Relaxed surfaces of GaMn7Ir2 (I41/amd)

Miller indices refer to the conventional cell with roughly a = 3.8 Å, c = 38.3 Å. A slab's termination, or an adsorbate's site, needn't be the most stable one. Unless it was free, the lattice is the bulk crystal's, which may come from another functional.

A (001) slab (2 Ga, 4 Ir and 14 Mn atoms, net moment 0.3 μB), relaxed in r2SCAN with the first 8 atoms held:
20
Lattice="3.77 0 0 0 3.8083 0 0 0 31.9537" pbc="T T F"
Mn 1.885 0 12.972
Ir 0 1.904 13.076
Mn 1.885 1.904 14.926
Mn 0 0 14.957
Mn 1.885 0 16.971
Ga 0 1.904 16.981
Mn 0 0 19.038
Mn 1.885 1.904 18.994
Mn 1.885 1.904 7.173
Ga 0 0 7.303
Mn 1.885 0 9.238
Mn 0 1.904 9.178
Ir 0 0 11.062
Mn 1.885 1.904 11.171
Ir 0 1.904 20.893
Mn 1.885 0 20.984
Mn 0 0 22.806
Ir 1.885 1.904 22.905
Mn 1.885 0 24.711
Mn 0 1.904 24.786

A (001) slab (2 Ga, 4 Ir and 14 Mn atoms, net moment 0.3 μB), relaxed in r2SCAN with the first 8 atoms held:
20
Lattice="3.77 0 0 0 3.8083 0 0 0 31.9523" pbc="T T F"
Mn 0 0 12.933
Mn 1.885 1.904 12.902
Mn 1.885 0 14.947
Ga 0 1.904 14.957
Mn 0 0 17.014
Mn 1.885 1.904 16.97
Ir 0 1.904 18.87
Mn 1.885 0 18.957
Mn 1.885 0 7.226
Mn 0 1.904 7.152
Ir 0 0 9.034
Mn 1.885 1.904 9.14
Mn 1.885 0 10.951
Ir 0 1.904 11.052
Mn 0 0 20.77
Ir 1.885 1.904 20.882
Mn 1.885 0 22.725
Mn 0 1.904 22.734
Ga 1.885 1.904 24.621
Mn 0 0 24.777

A (114) slab (8 Ga, 16 Ir and 56 Mn atoms), relaxed in r2SCAN with the first 32 atoms held:
80
Lattice="5.3587 0 0 2.6251 20.364 0 0 0 24.3945" pbc="T T F"
Mn 5.359 15.096 10.25
Ir 2.679 15.18 10.273
Mn 4.06 0.896 10.542
Mn 1.38 0.927 10.551
Mn 2.707 6.818 10.769
Mn 5.386 6.788 10.761
Ir 6.712 12.898 11.039
Mn 4.033 12.982 11.062
Ga 2.679 18.955 11.302
Mn 5.359 18.964 11.305
Mn 1.38 4.551 11.539
Ir 4.06 4.651 11.566
Mn 5.386 10.713 11.831
Mn 2.707 10.756 11.843
Mn 4.033 16.618 12.053
Mn 6.712 16.661 12.065
Ir 5.413 2.358 12.33
Mn 2.734 2.459 12.357
Mn 1.38 8.409 12.591
Ga 4.06 8.419 12.594
Mn 2.707 14.391 12.834
Ir 5.386 14.475 12.857
Mn 1.408 0.191 13.127
Mn 4.087 0.222 13.135
Mn 2.734 6.083 13.345
Mn 5.413 6.113 13.354
Ir 4.06 12.193 13.623
Mn 6.739 12.277 13.646
Ga 5.386 18.25 13.887
Mn 2.707 18.259 13.889
Mn 4.087 3.846 14.124
Ir 1.408 3.946 14.151
Mn 2.656 3.95 7.186
Ir 5.359 3.698 7.379
Mn 1.285 9.865 7.382
Ga 3.966 9.781 7.517
Mn 2.759 15.78 7.637
Mn 1.311 1.574 7.903
Mn 3.984 1.626 7.927
Ir 5.381 15.825 7.884
Mn 5.428 7.525 8.095
Mn 2.722 7.483 8.163
Mn 6.736 13.645 8.426
Ir 4.037 13.587 8.569
Ga 5.342 19.687 8.643
Mn 2.617 19.634 8.667
Ir 1.355 5.419 8.948
Mn 4.034 5.271 8.984
Mn 2.735 11.424 9.212
Mn 5.389 11.445 9.168
Mn 6.735 17.348 9.412
Mn 4.055 17.394 9.446
Ir 2.718 3.067 9.745
Mn 5.405 3.17 9.801
Ga 1.352 9.157 10.02
Mn 4.012 9.101 10.078
Mn 2.701 10.011 14.42
Mn 5.371 10.056 14.432
Mn 6.725 15.935 14.642
Mn 4.042 15.954 14.621
Ir 2.764 1.601 14.947
Mn 5.447 1.738 14.91
Mn 4.094 7.705 15.197
Ga 1.406 7.648 15.293
Mn 5.416 13.681 15.396
Ir 2.717 13.762 15.474
Mn 4.019 19.905 15.758
Mn 6.675 19.885 15.822
Mn 2.825 5.42 16.003
Mn 5.498 5.355 15.996
Ir 6.727 11.474 16.133
Mn 4.055 11.664 16.307
Ir 4.121 3.292 16.54
Ga 2.721 17.572 16.529
Mn 5.435 17.556 16.504
Mn 1.468 3.047 16.72
Mn 2.845 9.389 16.915
Mn 5.547 9.356 16.959
Mn 4.171 15.21 17.103
Mn 6.876 15.249 17.174
